Relaxed structures: P63/mmc TaS2(0001) on P4/nmm SmSF(001)

5 cells of TaS2(0001) on 3 of SmSF(001), with [1-100] along [110]; the film is strained by −1.2% and −5.0% in the plane and +2.5% along its normal. The learned potential PET-MAD placed the film on the substrate, for up to three pairs of terminations. DFT then relaxed up to 6 Å on each side of the interface, with the rest of the substrate held and the rest of the film rigid, and the same atoms of each slab alone.

The interface (18 F, 38 S, 18 Sm and 10 Ta atoms), relaxed in r2SCAN+rVV10:
84
Lattice="3.8662 3.8662 0 -7.7325 3.8662 0 0 0 44.8" pbc="T T F"
S -5.793 3.867 7.09
S -1.927 3.867 7.09
S 1.939 3.867 7.09
Sm -3.858 1.929 8.019
Sm 0.008 1.929 8.019
Sm -3.858 5.796 8.019
F -1.929 1.933 9.524
F -7.725 3.866 9.524
F -3.859 3.866 9.524
F 0.008 3.866 9.524
F -5.796 5.8 9.524
F -1.929 5.8 9.524
Sm -5.801 3.866 11.047
Sm -1.935 3.866 11.047
Sm 1.931 3.866 11.047
S -3.866 1.933 11.852
S 0 1.933 11.852
S -3.866 5.799 11.852
S -5.799 3.866 13.871
S -1.933 3.866 13.871
S 1.933 3.866 13.871
Sm -3.866 1.933 14.729
Sm 0 1.933 14.729
Sm -3.866 5.799 14.729
F 0 0 16.288
F -1.933 1.933 16.288
F 1.933 1.933 16.288
F -3.866 3.866 16.288
F 0 3.866 16.288
F -1.933 5.799 16.288
Sm -5.799 3.866 17.847
Sm -1.933 3.866 17.847
Sm 1.933 3.866 17.847
S -3.866 1.933 18.706
S 0 1.933 18.706
S -3.866 5.799 18.706
S -5.799 3.866 20.725
S -1.933 3.866 20.725
S 1.933 3.866 20.725
Sm -3.866 1.933 21.58
Sm -0.001 1.932 21.578
Sm -3.866 5.799 21.58
F -0.001 0 23.113
F -1.933 1.932 23.112
F 1.93 1.932 23.12
F -3.866 3.868 23.116
F -0.001 3.863 23.121
F -1.932 5.8 23.116
Sm -5.8 3.866 24.671
Sm -1.934 3.866 24.671
Sm 1.931 3.865 24.668
S -3.858 1.939 25.572
S -0.016 1.918 25.585
S -3.862 5.806 25.572
S -2.097 2.122 28.655
S 1.012 2.902 28.657
S -4.426 4.415 28.654
S -1.343 5.198 28.657
S -3.634 7.526 28.654
Ta -3.895 2.618 30.24
Ta -0.781 3.401 30.242
Ta 2.318 4.198 30.248
Ta -6.216 4.971 30.244
Ta -3.139 5.722 30.242
S -2.1 2.12 31.829
S 1.004 2.894 31.831
S -4.421 4.422 31.828
S -1.334 5.202 31.824
S -3.636 7.523 31.832
S -0.347 1.573 34.77
S -5.76 3.12 34.77
S -2.667 3.893 34.77
S 0.426 4.666 34.77
S -4.987 6.213 34.77
Ta -3.968 2.593 36.35
Ta -0.875 3.366 36.35
Ta 2.218 4.139 36.35
Ta -6.288 4.913 36.35
Ta -3.195 5.686 36.35
S -0.348 1.574 37.941
S -5.761 3.121 37.941
S -2.668 3.894 37.941
S 0.425 4.667 37.941
S -4.987 6.214 37.941

The strained slab of P63/mmc TaS2(0001) alone (20 S and 10 Ta atoms), relaxed in r2SCAN+rVV10:
30
Lattice="3.8662 3.8662 0 -7.7325 3.8662 0 0 0 22.4" pbc="T T F"
S -2.1 2.113 6.535
S 0.993 2.887 6.535
S -4.419 4.433 6.536
S -1.327 5.206 6.535
S -3.647 7.526 6.536
Ta -3.893 2.639 8.127
Ta -0.801 3.413 8.127
Ta 2.292 4.185 8.127
Ta -6.213 4.959 8.127
Ta -3.121 5.733 8.127
S -2.099 2.114 9.707
S 0.994 2.888 9.707
S -4.418 4.434 9.707
S -1.325 5.207 9.707
S -3.645 7.527 9.707
S -0.308 1.583 12.694
S -5.721 3.13 12.694
S -2.628 3.903 12.694
S 0.465 4.676 12.694
S -4.947 6.223 12.694
Ta -3.929 2.603 14.273
Ta -0.836 3.376 14.273
Ta 2.257 4.149 14.273
Ta -6.248 4.923 14.273
Ta -3.155 5.696 14.273
S -0.309 1.584 15.865
S -5.721 3.131 15.865
S -2.628 3.904 15.865
S 0.465 4.677 15.865
S -4.948 6.224 15.865
